Relaxed surfaces of WTi7C8 (Fm-3m)

Miller indices refer to the conventional cell with roughly a = 8.7 Å. A slab's termination, or an adsorbate's site, needn't be the most stable one. Unless it was free, the lattice is the bulk crystal's, which may come from another functional.

A (100) slab with O added as an adsorbate (16 C, 1 O, 14 Ti and 2 W atoms), relaxed in RPBE with the first 16 atoms held:
33
Lattice="6.1628 0 0 0 6.1628 0 0 0 21.2876" pbc="T T F"
C 1.522 1.522 6.062
C 4.641 1.522 6.062
C 1.522 4.641 6.062
C 4.641 4.641 6.062
Ti 3.081 0 6.2
Ti 0 3.081 6.2
Ti 3.081 3.081 6.216
W 0 0 6.278
C 0 0 8.288
C 3.081 0 8.299
Ti 1.541 1.541 8.299
Ti 4.622 1.541 8.299
C 0 3.081 8.299
C 3.081 3.081 8.31
Ti 1.541 4.622 8.299
Ti 4.622 4.622 8.299
Ti -0.001 0 10.444
Ti 3.065 0 10.435
C 1.538 1.54 10.481
C 4.618 1.545 10.473
Ti 0.02 3.081 10.451
W 3.074 3.081 10.473
C 1.538 4.623 10.481
C 4.619 4.618 10.473
Ti 4.571 1.5 12.54
Ti 4.572 4.664 12.54
Ti 1.527 1.513 12.607
C 3.151 3.082 12.616
Ti 1.527 4.649 12.607
C 3.047 0 12.687
C 6.161 0 12.703
C 6.084 3.081 12.809
O 0.823 3.081 13.846

A (100) slab with O added as an adsorbate (16 C, 1 O, 14 Ti and 2 W atoms), relaxed in RPBE with the first 16 atoms held:
33
Lattice="6.1628 0 0 0 6.1628 0 0 0 21.2876" pbc="T T F"
C 0 0 6.082
C 3.081 0 6.099
C 0 3.081 6.099
C 3.081 3.081 6.109
Ti 1.535 1.535 6.213
Ti 4.628 1.535 6.213
Ti 1.535 4.628 6.213
Ti 4.628 4.628 6.213
Ti 0 0 8.31
Ti 3.081 0 8.31
C 1.548 1.548 8.31
C 4.614 1.548 8.31
Ti 0 3.081 8.31
W 3.081 3.081 8.31
C 1.548 4.614 8.31
C 4.614 4.614 8.31
Ti 4.611 1.565 10.438
C 0.001 0.002 10.497
Ti 1.556 1.561 10.464
C 3.088 3.088 10.504
C 6.159 3.092 10.498
Ti 1.55 4.592 10.454
Ti 4.61 4.606 10.453
C 3.08 6.157 10.493
W 6.138 0.059 12.479
Ti 3.111 0.039 12.552
C 1.516 1.47 12.649
Ti 3.112 3.071 12.618
Ti 6.149 3.085 12.62
C 4.64 1.547 12.714
C 4.636 4.653 12.745
C 1.509 4.719 12.91
O 1.538 3.782 13.896

A (100) slab with O added as an adsorbate (16 C, 1 O, 14 Ti and 2 W atoms), relaxed in RPBE with the first 16 atoms held:
33
Lattice="6.1628 0 0 0 6.1628 0 0 0 21.2876" pbc="T T F"
C 1.522 1.522 6.062
C 4.641 1.522 6.062
C 1.522 4.641 6.062
C 4.641 4.641 6.062
Ti 3.081 0 6.2
Ti 0 3.081 6.2
Ti 3.081 3.081 6.216
W 0 0 6.278
C 0 0 8.288
C 3.081 0 8.299
Ti 1.541 1.541 8.299
Ti 4.622 1.541 8.299
C 0 3.081 8.299
C 3.081 3.081 8.31
Ti 1.541 4.622 8.299
Ti 4.622 4.622 8.299
Ti 0 0 10.438
Ti 3.081 0 10.438
W 3.081 3.081 10.417
C 1.553 1.54 10.476
C 4.61 1.54 10.476
Ti 0 3.081 10.549
C 1.553 4.623 10.476
C 4.61 4.623 10.476
C 3.081 0 12.64
Ti 1.573 1.503 12.565
Ti 4.589 1.503 12.565
C 0 3.081 12.574
Ti 1.573 4.66 12.565
Ti 4.589 4.66 12.565
C 0 0 12.715
C 3.081 3.081 12.703
O 0 3.081 13.902

A (100) slab with OH added as an adsorbate (16 C, 1 H, 1 O, 14 Ti and 2 W atoms), relaxed in RPBE with the first 16 atoms held:
34
Lattice="6.1628 0 0 0 6.1628 0 0 0 21.2876" pbc="T T F"
C 0 0 6.082
C 3.081 0 6.099
C 0 3.081 6.099
C 3.081 3.081 6.109
Ti 1.535 1.535 6.213
Ti 4.628 1.535 6.213
Ti 1.535 4.628 6.213
Ti 4.628 4.628 6.213
Ti 0 0 8.31
Ti 3.081 0 8.31
C 1.548 1.548 8.31
C 4.614 1.548 8.31
Ti 0 3.081 8.31
W 3.081 3.081 8.31
C 1.548 4.614 8.31
C 4.614 4.614 8.31
C 0.001 0.001 10.498
C 3.082 0 10.501
Ti 1.57 1.57 10.469
Ti 4.596 1.567 10.469
C 0 3.082 10.501
C 3.082 3.082 10.493
Ti 1.567 4.596 10.469
Ti 4.595 4.595 10.465
W 0.001 0.001 12.483
Ti 6.16 3.084 12.583
Ti 3.084 6.16 12.583
C 1.509 1.509 12.728
C 4.659 1.503 12.709
C 1.504 4.658 12.709
C 4.653 4.653 12.72
Ti 3.08 3.08 12.962
O 3.084 3.083 14.829
H 2.538 2.524 15.399

A (100) slab with OH added as an adsorbate (16 C, 1 H, 1 O, 14 Ti and 2 W atoms), relaxed in RPBE with the first 16 atoms held:
34
Lattice="6.1628 0 0 0 6.1628 0 0 0 21.2876" pbc="T T F"
C 1.522 1.522 6.062
C 4.641 1.522 6.062
C 1.522 4.641 6.062
C 4.641 4.641 6.062
Ti 3.081 0 6.2
Ti 0 3.081 6.2
Ti 3.081 3.081 6.216
W 0 0 6.278
C 0 0 8.288
C 3.081 0 8.299
Ti 1.541 1.541 8.299
Ti 4.622 1.541 8.299
C 0 3.081 8.299
C 3.081 3.081 8.31
Ti 1.541 4.622 8.299
Ti 4.622 4.622 8.299
Ti 0.015 0.015 10.468
Ti 3.068 0.014 10.483
C 4.618 1.544 10.482
C 1.553 1.554 10.457
Ti 0.017 3.065 10.485
W 3.057 3.057 10.462
C 1.545 4.617 10.483
C 4.617 4.616 10.461
Ti 4.626 1.534 12.561
C 3.095 3.095 12.646
Ti 1.538 4.627 12.561
Ti 4.631 4.628 12.559
C 6.146 3.097 12.686
C 3.095 6.148 12.678
C 6.144 6.146 12.682
Ti 1.535 1.535 12.98
O 1.547 1.558 14.841
H 0.985 2.096 15.417

A (100) slab with OH added as an adsorbate (16 C, 1 H, 1 O, 14 Ti and 2 W atoms), relaxed in RPBE with the first 16 atoms held:
34
Lattice="6.1628 0 0 0 6.1628 0 0 0 21.2876" pbc="T T F"
C 0 0 6.082
C 3.081 0 6.099
C 0 3.081 6.099
C 3.081 3.081 6.109
Ti 1.535 1.535 6.213
Ti 4.628 1.535 6.213
Ti 1.535 4.628 6.213
Ti 4.628 4.628 6.213
Ti 0 0 8.31
Ti 3.081 0 8.31
C 1.548 1.548 8.31
C 4.614 1.548 8.31
Ti 0 3.081 8.31
W 3.081 3.081 8.31
C 1.548 4.614 8.31
C 4.614 4.614 8.31
Ti 1.533 1.53 10.468
Ti 4.637 1.526 10.472
C 0.001 3.079 10.496
C 3.083 3.08 10.475
Ti 1.529 4.634 10.464
Ti 4.632 4.63 10.468
C 0.002 6.161 10.514
C 3.084 6.162 10.496
Ti 3.084 3.079 12.539
Ti 3.084 0.001 12.58
Ti 6.162 3.079 12.58
C 1.547 1.544 12.685
C 4.626 1.537 12.719
C 1.532 4.631 12.716
C 4.619 4.616 12.685
W 0.013 6.15 12.735
O 0.026 6.137 14.729
H 5.577 0.585 15.165

A (100) slab (16 C, 14 Ti and 2 W atoms), relaxed in RPBE with the first 16 atoms held:
32
Lattice="6.1628 0 0 0 6.1628 0 0 0 21.2876" pbc="T T F"
C 0 0 6.082
C 3.081 0 6.099
C 0 3.081 6.099
C 3.081 3.081 6.109
Ti 1.535 1.535 6.213
Ti 4.628 1.535 6.213
Ti 1.535 4.628 6.213
Ti 4.628 4.628 6.213
Ti 0 0 8.31
Ti 3.081 0 8.31
C 1.548 1.548 8.31
C 4.614 1.548 8.31
Ti 0 3.081 8.31
W 3.081 3.081 8.31
C 1.548 4.614 8.31
C 4.614 4.614 8.31
C 0 0 10.515
C 3.081 0 10.499
Ti 1.555 1.555 10.456
Ti 4.608 1.555 10.456
C 0 3.081 10.5
C 3.081 3.081 10.499
Ti 1.555 4.608 10.456
Ti 4.608 4.608 10.456
W 0 0 12.499
Ti 3.082 0 12.58
Ti 0 3.081 12.58
Ti 3.082 3.081 12.582
C 1.522 1.522 12.719
C 4.641 1.522 12.718
C 1.523 4.641 12.718
C 4.641 4.641 12.718
